Relaxed structures from a DFT study of Ga on As's site at the As core of the 90° Shockley partial in GaAs (F-43m)

They can include metastable forms and reference structures, such as a clean host or a free molecule. Learned potentials proposed many of the starting structures, and made any amorphous part.

The defect in the dipole's cell (As287Ga289), relaxed in r2SCAN:
576
Lattice="19.6274 -19.6999 0.0151 21.968 19.6999 -0.0305 0 0 16.0337" pbc="T T T"
Ga 22.721 -15.993 0.01
As 15.676 -13.538 0.008
As 22.621 -13.538 0.006
Ga 17.995 -12.713 0.01
As 10.982 -10.26 0.019
As 17.966 -10.252 0.007
Ga 20.284 -9.434 0.005
As 20.319 -6.975 0.006
As 27.191 -6.993 -0.001
Ga 22.637 -6.151 0.002
Ga 29.493 -6.204 0.019
Ga 8.599 -6.123 0.015
Ga 15.7 -6.142 0
As 29.542 -3.753 0.013
As 36.223 -3.776 -0.005
As 8.508 -3.662 0.016
As 22.758 -3.692 0.001
Ga 3.815 -2.869 0.012
Ga 18.185 -2.868 0.002
Ga 25.079 -2.863 -0.006
As 18.524 -0.422 0.001
Ga 1.118 0.418 0.015
As 35.437 2.807 -0.003
As 21.143 2.872 -0.004
As 14.357 3.004 -0.007
Ga 23.478 3.705 -0.005
Ga 37.74 3.699 -0.016
Ga 16.643 3.758 -0.001
As 30.605 6.095 0.025
As 16.711 6.192 0.005
As 23.586 6.161 -0.003
Ga 32.941 6.946 -0.001
Ga 19.007 6.996 -0.002
Ga 25.919 6.97 0.002
As 12.133 9.421 -0.012
As 19.025 9.442 0.002
As 25.951 9.434 -0.003
Ga 14.429 10.223 0.026
Ga 21.323 10.267 -0.007
Ga 28.277 10.255 0.008
As 21.283 12.721 -0.01
As 28.25 12.723 -0.008
Ga 16.686 13.487 -0.007
Ga 23.586 13.543 -0.014
As 23.479 15.999 -0.023
Ga 18.85 16.805 -0.023
As 3.465 -0.415 0.069
Ga 7.904 0.414 0.063
Ga 30.611 3.601 0.067
As 14.401 12.663 0.066
Ga 31.824 -2.955 0.153
Ga 13.891 0.622 0.258
Ga 32.493 -0.579 0.824
Ga 11.634 0.617 1.315
As 34.79 -0.558 1.81
Ga 12.176 -6.058 1.944
As 12.237 -3.571 1.856
Ga 24.325 0.422 1.934
As 10.968 2.937 1.899
Ga 8.704 7.02 1.948
As 16.979 -16.821 2.008
Ga 19.28 -15.988 2.013
As 19.167 -13.534 2.011
As 26.046 -13.5 1.989
Ga 14.466 -12.753 2.014
Ga 21.47 -12.714 2.008
As 14.465 -10.267 2.008
As 21.435 -10.26 2.007
As 28.309 -10.248 1.99
Ga 30.619 -9.489 2.002
Ga 9.818 -9.399 2.027
Ga 16.797 -9.436 2.013
Ga 23.736 -9.433 2.007
As 30.609 -7.06 2.009
As 16.837 -6.966 2.018
As 23.761 -6.983 2.006
As 9.829 -6.904 2.014
Ga 19.173 -6.153 2.012
Ga 26.065 -6.175 2.002
As 5.028 -3.673 2.024
As 19.3 -3.692 2.017
As 26.151 -3.724 2.001
Ga 35.131 -2.958 2.02
Ga 21.638 -2.859 2.002
Ga 28.449 -2.922 2.012
Ga 14.677 -2.815 1.981
As 28.752 -0.477 1.988
As 21.965 -0.411 1.984
Ga 17.49 0.423 2.027
Ga 39.283 0.425 1.971
As 4.239 2.875 1.999
As 17.716 2.876 2.004
As 24.64 2.869 1.988
Ga 34.138 3.543 2.005
Ga 20.023 3.703 2.003
Ga 27.02 3.657 1.996
Ga 6.491 3.762 1.961
Ga 13.213 3.827 1.972
As 27.093 6.131 1.999
As 34.103 6.057 1.993
As 13.27 6.245 2.002
As 20.13 6.157 2.002
Ga 29.444 6.932 2.035
Ga 15.575 6.994 2.009
Ga 22.44 6.987 2.001
As 15.581 9.43 2.023
As 22.475 9.445 2
As 29.465 9.424 2.011
Ga 17.873 10.25 2.006
Ga 24.79 10.268 1.999
As 17.833 12.695 2.004
As 24.764 12.73 1.994
Ga 20.118 13.53 1.995
Ga 27.082 13.564 1.999
As 20.008 15.981 1.983
Ga 22.288 16.816 1.979
As 21.978 19.274 1.981
Ga 32.884 -6.234 2.096
Ga 7.347 -2.8 2.061
As 15.194 -0.4 2.062
Ga 4.649 0.429 2.061
As 31.713 2.708 2.104
As 32.849 -3.786 2.208
As 7.034 -0.344 2.201
Ga 31.046 0.245 2.517
As 11.756 -0.363 3.648
Ga 11.179 -2.759 3.914
As 38.131 -0.423 3.946
Ga 27.613 0.397 3.93
Ga 35.758 0.402 3.865
Ga 9.859 3.811 3.929
As 9.847 6.24 3.945
As 20.439 -16.823 4.016
Ga 22.727 -15.99 4.018
As 15.678 -13.543 4.013
As 22.617 -13.541 4.013
Ga 17.997 -12.718 4.013
Ga 24.906 -12.717 4.008
As 10.982 -10.27 4.024
As 17.969 -10.259 4.013
As 24.864 -10.273 4.008
Ga 27.159 -9.472 3.999
Ga 13.303 -9.395 4.003
Ga 20.286 -9.441 4.011
As 20.321 -6.983 4.011
As 27.155 -7.042 4.006
As 13.322 -6.902 3.983
Ga 29.463 -6.318 4.012
Ga 22.634 -6.155 4.008
Ga 15.677 -6.113 4.02
Ga 8.674 -6.013 4.025
As 29.448 -3.907 4.001
As 36.244 -3.765 4.03
As 22.748 -3.7 4.006
As 15.773 -3.644 4.03
As 8.698 -3.502 4.028
Ga 3.789 -2.881 4.017
Ga 25.062 -2.88 4.002
Ga 18.155 -2.849 4.017
As 3.457 -0.424 4.016
As 25.315 -0.427 3.988
Ga 1.135 0.423 3.995
Ga 20.864 0.423 4.019
As 28.152 2.817 4.027
As 35.426 2.847 3.993
As 14.288 2.88 3.96
As 21.154 2.873 4.003
As 7.575 2.998 3.988
Ga 16.585 3.694 4.002
Ga 23.49 3.7 3.995
Ga 37.751 3.697 3.977
As 16.683 6.148 4.011
As 23.598 6.162 3.999
Ga 32.942 6.932 4
Ga 12.138 7.027 4.003
Ga 18.985 6.967 4.005
Ga 25.931 6.982 3.998
As 19.013 9.418 4.005
As 12.129 9.454 4.008
As 25.972 9.453 3.998
Ga 14.435 10.22 4.028
Ga 21.312 10.253 4.003
Ga 28.304 10.293 4.006
As 21.275 12.707 3.998
As 28.308 12.78 3.996
Ga 16.693 13.493 4.017
Ga 23.576 13.532 3.995
As 23.461 15.986 3.986
Ga 18.859 16.822 3.987
As 18.51 -0.405 4.07
Ga 14.056 0.411 4.051
Ga 30.589 3.574 4.1
As 30.602 6.077 4.062
As 14.416 12.654 4.059
Ga 31.656 -3.014 4.236
Ga 8.064 0.612 4.274
As 31.09 -0.635 4.845
Ga 10.318 0.609 5.338
As 28.79 -0.629 5.809
As 34.79 -0.474 5.912
Ga 39.285 0.422 5.94
As 10.945 2.93 5.91
As 16.964 -16.825 6.017
Ga 19.271 -15.994 6.02
As 19.16 -13.539 6.021
As 26.044 -13.5 6.025
Ga 14.507 -12.706 6.017
Ga 21.466 -12.721 6.02
As 21.428 -10.267 6.018
As 28.309 -10.254 6.003
As 14.483 -10.236 6.005
Ga 30.61 -9.474 6.03
Ga 9.819 -9.403 6.027
Ga 16.812 -9.425 6.015
Ga 23.729 -9.444 6.011
As 16.849 -6.964 6.01
As 23.748 -6.996 6.014
As 30.604 -7.046 6.036
As 9.828 -6.908 6.026
Ga 19.182 -6.152 6.014
Ga 26.052 -6.207 6.013
Ga 12.173 -6.059 6.006
As 26.11 -3.765 6.016
As 5.005 -3.701 6.013
As 19.306 -3.696 6.011
As 12.226 -3.568 6.003
Ga 28.407 -3.035 5.994
Ga 21.642 -2.865 6.012
Ga 35.084 -2.935 6.013
Ga 7.313 -2.822 6.013
As 21.963 -0.417 6.022
Ga 4.483 0.426 6.046
Ga 24.281 0.438 6.008
As 4.234 2.883 6.01
As 17.696 2.87 6.011
As 24.618 2.881 6.009
Ga 13.235 3.726 5.971
Ga 20.016 3.691 6.004
Ga 26.982 3.693 6
Ga 34.247 3.682 6.028
Ga 6.498 3.762 6.018
As 20.125 6.15 6.008
As 34.156 6.147 6.007
As 13.258 6.173 5.991
As 27.079 6.155 6.012
Ga 8.708 7.01 5.966
Ga 15.555 6.974 6.013
Ga 22.438 6.976 6.003
Ga 29.427 6.959 6.037
As 15.572 9.416 6.029
As 22.472 9.434 6.004
As 29.459 9.441 6.016
Ga 17.872 10.227 6.01
Ga 24.788 10.254 6.002
As 17.842 12.67 6.008
As 24.756 12.715 5.997
Ga 20.121 13.53 6.002
Ga 27.071 13.542 5.994
As 20.016 15.985 5.991
Ga 22.296 16.823 5.992
As 22.005 19.285 5.975
Ga 32.9 -6.277 6.084
Ga 14.637 -2.786 6.056
As 6.77 -0.406 6.095
Ga 17.325 0.426 6.07
As 31.918 2.819 6.14
As 32.868 -3.847 6.156
As 14.929 -0.334 6.196
Ga 32.559 0.437 6.465
As 10.196 -0.391 7.653
Ga 10.822 -2.785 7.914
Ga 27.866 0.414 7.916
Ga 35.931 0.379 7.878
Ga 9.873 3.779 7.929
As 20.436 -16.824 8.026
Ga 22.723 -15.991 8.027
As 15.678 -13.534 8.026
As 22.624 -13.536 8.024
Ga 17.997 -12.711 8.027
Ga 24.904 -12.675 8.017
As 10.98 -10.258 8.036
As 17.966 -10.25 8.024
As 24.878 -10.233 8.017
Ga 13.312 -9.421 8.014
Ga 20.285 -9.434 8.023
Ga 27.182 -9.433 8.007
As 20.319 -6.975 8.023
As 27.201 -6.988 8.017
As 13.351 -6.945 7.991
Ga 22.636 -6.152 8.021
Ga 29.507 -6.196 8.035
Ga 8.599 -6.123 8.031
Ga 15.699 -6.142 8.018
As 36.23 -3.791 8.002
As 8.508 -3.662 8.033
As 15.823 -3.684 8.014
As 22.753 -3.692 8.021
As 29.564 -3.741 8.029
Ga 3.818 -2.87 8.03
Ga 18.182 -2.868 8.02
Ga 25.072 -2.864 8.015
As 18.52 -0.422 8.021
As 25.476 -0.42 7.952
As 38.237 -0.437 7.965
Ga 1.129 0.42 8.037
Ga 20.842 0.426 8.008
As 35.448 2.819 8.018
As 7.628 2.887 8
As 21.14 2.873 8.014
As 28.181 2.853 7.985
As 14.357 3.004 8.009
Ga 23.474 3.708 8.011
Ga 37.757 3.706 8.004
Ga 16.642 3.759 8.013
As 30.601 6.099 8.04
As 9.841 6.21 7.964
As 16.71 6.193 8.018
As 23.584 6.163 8.014
Ga 32.94 6.949 8.013
Ga 12.139 6.987 7.994
Ga 19.007 6.994 8.014
Ga 25.916 6.973 8.017
As 12.134 9.416 8.003
As 19.025 9.439 8.017
As 25.95 9.435 8.013
Ga 14.431 10.214 8.038
Ga 21.324 10.264 8.009
Ga 28.276 10.256 8.02
As 21.286 12.718 8.006
As 28.25 12.723 8.007
Ga 16.691 13.47 8.004
Ga 23.589 13.54 8.003
As 23.483 15.996 7.996
Ga 18.854 16.799 7.995
As 3.472 -0.416 8.089
Ga 7.905 0.414 8.079
Ga 30.592 3.61 8.089
As 14.405 12.65 8.077
Ga 31.88 -3.01 8.219
Ga 13.892 0.622 8.274
As 32.444 -0.623 8.744
Ga 11.635 0.616 9.331
As 34.735 -0.617 9.766
As 12.237 -3.571 9.873
As 10.969 2.935 9.916
As 16.985 -16.819 10.028
Ga 19.286 -15.985 10.031
As 19.169 -13.532 10.028
As 26.045 -13.502 10.006
Ga 14.468 -12.75 10.032
Ga 21.472 -12.712 10.025
As 14.464 -10.265 10.025
As 21.437 -10.257 10.024
As 28.306 -10.255 10.007
Ga 30.616 -9.503 10.018
Ga 9.818 -9.396 10.044
Ga 16.797 -9.435 10.031
Ga 23.739 -9.43 10.024
As 30.606 -7.079 10.024
As 16.836 -6.966 10.036
As 23.766 -6.979 10.022
As 9.829 -6.902 10.031
Ga 19.172 -6.153 10.029
Ga 26.072 -6.171 10.018
Ga 12.176 -6.057 9.962
As 5.03 -3.674 10.042
As 19.297 -3.692 10.035
As 26.163 -3.716 10.015
Ga 35.11 -3.037 10.025
Ga 21.634 -2.858 10.022
Ga 28.47 -2.93 10.03
Ga 14.676 -2.814 9.998
As 28.783 -0.474 9.968
As 21.958 -0.409 10.007
Ga 17.488 0.425 10.047
Ga 24.313 0.427 9.96
Ga 39.284 0.428 9.985
As 4.24 2.874 10.016
As 17.714 2.879 10.021
As 24.634 2.873 10.005
Ga 34.155 3.561 10.024
Ga 20.022 3.704 10.021
Ga 27.012 3.667 10.016
Ga 6.491 3.76 9.978
Ga 13.213 3.825 9.989
As 27.088 6.138 10.016
As 34.101 6.066 10.01
As 13.27 6.243 10.019
As 20.129 6.158 10.02
Ga 29.437 6.943 10.049
Ga 8.703 7.015 9.964
Ga 15.576 6.99 10.025
Ga 22.439 6.987 10.019
As 15.582 9.424 10.038
As 22.475 9.445 10.017
As 29.463 9.431 10.025
Ga 17.874 10.244 10.023
Ga 24.791 10.268 10.017
As 17.835 12.69 10.021
As 24.765 12.729 10.011
Ga 20.12 13.525 10.011
Ga 27.083 13.563 10.015
As 20.011 15.977 10
Ga 22.29 16.814 9.996
As 21.977 19.272 9.996
Ga 32.892 -6.296 10.125
Ga 7.349 -2.801 10.078
As 15.192 -0.399 10.08
Ga 4.655 0.429 10.079
As 31.704 2.771 10.144
As 32.855 -3.87 10.245
As 7.039 -0.345 10.218
Ga 31.034 0.391 10.468
As 11.755 -0.363 11.666
Ga 11.18 -2.758 11.932
As 38.098 -0.431 11.93
Ga 27.653 0.4 11.932
Ga 35.706 0.4 11.916
Ga 9.859 3.808 11.947
As 20.441 -16.823 12.033
Ga 22.729 -15.99 12.035
As 15.674 -13.547 12.031
As 22.617 -13.541 12.03
Ga 17.994 -12.72 12.03
Ga 24.907 -12.717 12.024
As 10.982 -10.267 12.041
As 17.968 -10.26 12.029
As 24.864 -10.272 12.025
Ga 27.159 -9.473 12.015
Ga 13.303 -9.393 12.022
Ga 20.286 -9.44 12.028
As 20.323 -6.982 12.027
As 27.157 -7.042 12.022
As 13.322 -6.901 12
Ga 29.467 -6.327 12.026
Ga 22.637 -6.152 12.024
Ga 15.677 -6.112 12.037
Ga 8.674 -6.013 12.043
As 29.462 -3.915 12.016
As 22.754 -3.697 12.02
As 15.773 -3.643 12.048
As 8.698 -3.502 12.046
Ga 3.79 -2.882 12.033
Ga 25.07 -2.873 12.015
Ga 18.154 -2.848 12.035
As 3.459 -0.425 12.031
As 25.346 -0.421 11.994
Ga 1.139 0.423 12.007
Ga 20.862 0.425 12.041
As 28.152 2.828 12.039
As 35.416 2.846 12.012
As 14.288 2.881 11.978
As 21.153 2.874 12.021
As 7.575 2.997 12.005
Ga 16.584 3.695 12.021
Ga 23.489 3.703 12.015
Ga 37.749 3.692 11.994
As 16.682 6.148 12.03
As 9.847 6.237 11.962
As 23.597 6.164 12.018
Ga 32.941 6.937 12.024
Ga 12.138 7.023 12.021
Ga 18.984 6.968 12.023
Ga 25.931 6.983 12.019
As 12.129 9.448 12.026
As 19.012 9.419 12.024
As 25.972 9.454 12.017
Ga 21.312 10.252 12.021
Ga 28.303 10.295 12.024
As 21.275 12.707 12.016
As 28.308 12.781 12.014
Ga 16.692 13.487 12.033
Ga 23.577 13.53 12.012
As 23.462 15.985 12.002
Ga 18.855 16.817 11.997
As 36.239 -3.768 12.05
As 18.509 -0.403 12.09
Ga 14.055 0.412 12.07
Ga 30.576 3.618 12.145
As 30.594 6.103 12.078
Ga 14.441 10.199 12.051
As 14.425 12.625 12.087
Ga 31.673 -3.029 12.246
Ga 8.065 0.611 12.292
As 31.183 -0.624 12.772
Ga 10.318 0.609 13.358
As 28.871 -0.624 13.783
As 34.778 -0.482 13.95
Ga 39.272 0.419 13.94
As 10.945 2.93 13.929
As 16.961 -16.827 14.031
Ga 19.268 -15.996 14.035
As 19.159 -13.541 14.038
As 26.044 -13.5 14.042
Ga 14.5 -12.713 14.035
Ga 21.465 -12.721 14.036
As 21.428 -10.266 14.035
As 28.308 -10.255 14.02
As 14.481 -10.24 14.022
Ga 30.609 -9.476 14.046
Ga 9.819 -9.402 14.046
Ga 16.811 -9.427 14.032
Ga 23.729 -9.441 14.027
As 16.85 -6.965 14.027
As 23.751 -6.992 14.03
As 9.829 -6.908 14.044
Ga 19.183 -6.152 14.03
Ga 26.056 -6.199 14.027
Ga 12.173 -6.059 14.024
As 26.122 -3.754 14.026
As 5.005 -3.701 14.03
As 19.31 -3.695 14.026
As 12.226 -3.568 14.02
Ga 28.424 -3.025 14.002
Ga 21.647 -2.863 14.027
Ga 35.079 -2.928 14.034
Ga 7.312 -2.823 14.03
As 21.978 -0.416 14.035
Ga 24.304 0.434 14.02
As 4.234 2.882 14.027
As 17.696 2.87 14.029
As 24.621 2.88 14.026
Ga 13.235 3.727 13.99
Ga 20.016 3.692 14.023
Ga 26.984 3.689 14.022
Ga 6.498 3.762 14.035
As 34.149 6.136 14.025
As 13.258 6.173 14.01
As 20.125 6.151 14.026
As 27.081 6.153 14.03
Ga 8.708 7.008 13.982
Ga 15.557 6.971 14.036
Ga 22.439 6.977 14.022
As 22.472 9.435 14.023
As 29.458 9.445 14.036
Ga 17.87 10.231 14.029
Ga 24.788 10.255 14.021
As 17.838 12.675 14.03
As 24.755 12.715 14.015
Ga 20.119 13.531 14.018
Ga 27.071 13.542 14.012
As 20.011 15.986 14.006
Ga 22.292 16.824 14.005
As 21.997 19.284 13.975
As 30.601 -7.047 14.055
Ga 32.899 -6.286 14.099
Ga 14.636 -2.785 14.074
As 6.769 -0.407 14.112
Ga 4.482 0.425 14.063
Ga 17.323 0.427 14.088
As 31.889 2.797 14.135
Ga 34.215 3.663 14.052
Ga 29.427 6.965 14.063
As 15.574 9.412 14.056
As 32.863 -3.856 14.175
As 14.928 -0.334 14.214
Ga 32.518 0.383 14.569
As 10.195 -0.392 15.672
Ga 10.822 -2.785 15.932
Ga 27.914 0.407 15.93
Ga 35.946 0.361 15.925
Ga 9.873 3.78 15.946
As 20.432 -16.825 16.042
Ga 24.902 -12.677 16.033
As 24.874 -10.236 16.033
Ga 13.312 -9.422 16.031
Ga 27.177 -9.437 16.023
As 13.352 -6.945 16.007
As 15.825 -3.684 16.03
As 25.507 -0.423 15.958
As 38.256 -0.434 15.969
Ga 20.849 0.424 16.019
As 28.195 2.849 16
As 7.628 2.888 16.017
As 9.841 6.212 15.981
Ga 12.139 6.99 16.012
